Relaxed surfaces of PoCuLi (F-43m)

Miller indices refer to the conventional cell with roughly a = 6.3 Å. A slab's termination, or an adsorbate's site, needn't be the most stable one. Unless it was free, the lattice is the bulk crystal's, which may come from another functional.

A (110) slab (7 Cu, 7 Li and 7 Po atoms), relaxed in r2SCAN:
21
Lattice="4.4518 0 0 0 6.2958 0 0 0 27.6555" pbc="T T F"
Po 0 6.276 7.003
Li 0 2.919 7.413
Cu 2.226 1.288 7.481
Cu 0 4.847 9.316
Po 2.226 3.227 9.362
Li 2.226 6.231 9.537
Po 0 0.08 11.609
Cu 2.226 1.662 11.606
Li 0 3.252 11.576
Li 2.226 0.082 13.828
Po 2.226 3.233 13.828
Cu 0 4.801 13.828
Po 0 0.08 16.046
Cu 2.226 1.662 16.05
Li 0 3.252 16.079
Li 2.226 6.231 18.118
Po 2.226 3.227 18.294
Cu 0 4.847 18.339
Cu 2.226 1.288 20.174
Li 0 2.919 20.242
Po 0 6.276 20.653

A (100) slab (10 Cu, 10 Li and 10 Po atoms), relaxed in r2SCAN:
30
Lattice="6.2958 0 0 0 6.2958 0 0 0 30.0396" pbc="T T F"
Cu 1.574 4.722 8.074
Po 6.168 0.128 8.658
Po 3.275 3.02 8.658
Li 3.281 0.133 8.901
Li 6.163 3.015 8.901
Cu 1.574 1.574 10.306
Cu 4.722 4.722 10.306
Li 3.137 3.158 11.817
Li 0.011 6.285 11.817
Po 0.002 3.15 11.89
Po 3.146 6.293 11.89
Cu 4.722 1.574 13.443
Cu 1.574 4.722 13.456
Li 3.152 0 15.02
Po 6.294 0 15.02
Po 3.15 3.148 15.02
Li 6.291 3.148 15.02
Cu 1.574 1.574 16.584
Cu 4.722 4.722 16.597
Po 3.146 0.002 18.149
Po 0.002 3.145 18.149
Li 0.011 0.011 18.222
Li 3.137 3.137 18.222
Cu 4.722 1.574 19.734
Cu 1.574 4.722 19.734
Li 6.163 3.281 21.139
Li 3.281 6.163 21.139
Po 3.275 3.275 21.381
Po 6.168 6.168 21.381
Cu 1.574 1.574 21.966

A (331) slab (20 Cu, 20 Li and 20 Po atoms), relaxed in r2SCAN with the first 26 atoms held:
60
Lattice="8.9036 0 0 2.2259 9.7025 0 0 0 28.7436" pbc="T T F"
Li 4.452 4.085 11.483
Li 8.904 4.085 11.483
Cu 2.226 2.553 11.844
Cu 6.678 2.553 11.844
Po 4.452 1.021 12.205
Po 8.904 1.021 12.205
Li 2.226 7.66 12.927
Li 6.678 7.66 12.927
Cu 4.452 6.128 13.289
Cu 8.904 6.128 13.289
Po 2.226 4.596 13.65
Po 6.678 4.596 13.65
Li 2.226 1.532 14.372
Li 6.678 1.532 14.372
Cu 0 0 14.733
Cu 4.452 0 14.733
Po 4.452 8.171 15.094
Po 8.904 8.171 15.094
Li 4.452 5.107 15.816
Li 8.904 5.107 15.816
Cu 2.226 3.575 16.177
Cu 6.678 3.575 16.177
Po 4.452 2.043 16.538
Po 8.904 2.043 16.538
Li 2.226 8.681 17.261
Li 6.678 8.681 17.261
Li 4.45 2.601 7.716
Po 6.673 9.518 7.718
Cu 2.197 1.186 7.847
Cu 6.701 1.175 7.839
Po 2.227 9.495 7.794
Li 2.247 6.716 8.692
Li 6.659 6.669 8.751
Po 2.182 3.579 9.13
Po 6.725 3.573 9.123
Cu 4.454 4.952 9.185
Cu 8.905 5.056 9.158
Li 2.191 0.42 10.183
Li 6.715 0.424 10.179
Cu 6.673 8.749 10.345
Cu 2.23 8.715 10.376
Po 4.458 7.141 10.731
Po 8.896 7.164 10.74
Cu 4.465 7.182 17.628
Cu 8.891 7.174 17.634
Po 2.231 5.645 17.922
Po 6.673 5.624 17.921
Li 2.115 2.14 18.626
Li 6.789 2.144 18.626
Cu 4.453 0.972 19.017
Cu 8.903 0.799 19.468
Po 8.867 9.054 19.548
Po 4.488 9.054 19.552
Li 4.451 5.743 19.883
Li 8.903 5.703 19.884
Cu 2.202 4.138 20.146
Cu 6.702 4.133 20.156
Po 4.449 3.012 20.916
Po 8.906 3.021 21.008
Li 4.456 0.143 21.35

A (111) slab (8 Cu, 8 Li and 8 Po atoms), relaxed in r2SCAN with the first 10 atoms held:
24
Lattice="4.4518 0 0 0 7.7108 0 0 0 28.8396" pbc="T T F"
Cu 0 0 11.694
Cu 2.226 3.855 11.694
Po 0 2.57 12.602
Po 2.226 6.426 12.602
Li 0 0 14.42
Li 2.226 3.855 14.42
Cu 0 2.57 15.329
Cu 2.226 6.426 15.329
Po 2.226 1.285 16.237
Po 0 5.141 16.237
Li 0 2.515 7.679
Cu 0 5.146 8.339
Cu 2.226 1.265 8.482
Po 2.226 3.883 8.838
Po 0 7.675 8.897
Li 2.226 1.267 11.044
Li 0 5.159 11.009
Li 0 2.643 18.229
Li 2.226 6.359 18.216
Cu 2.226 1.332 18.896
Cu 0 5.117 19.172
Po 0 0.02 19.906
Po 2.226 3.845 19.964
Li 2.226 1.303 21.334
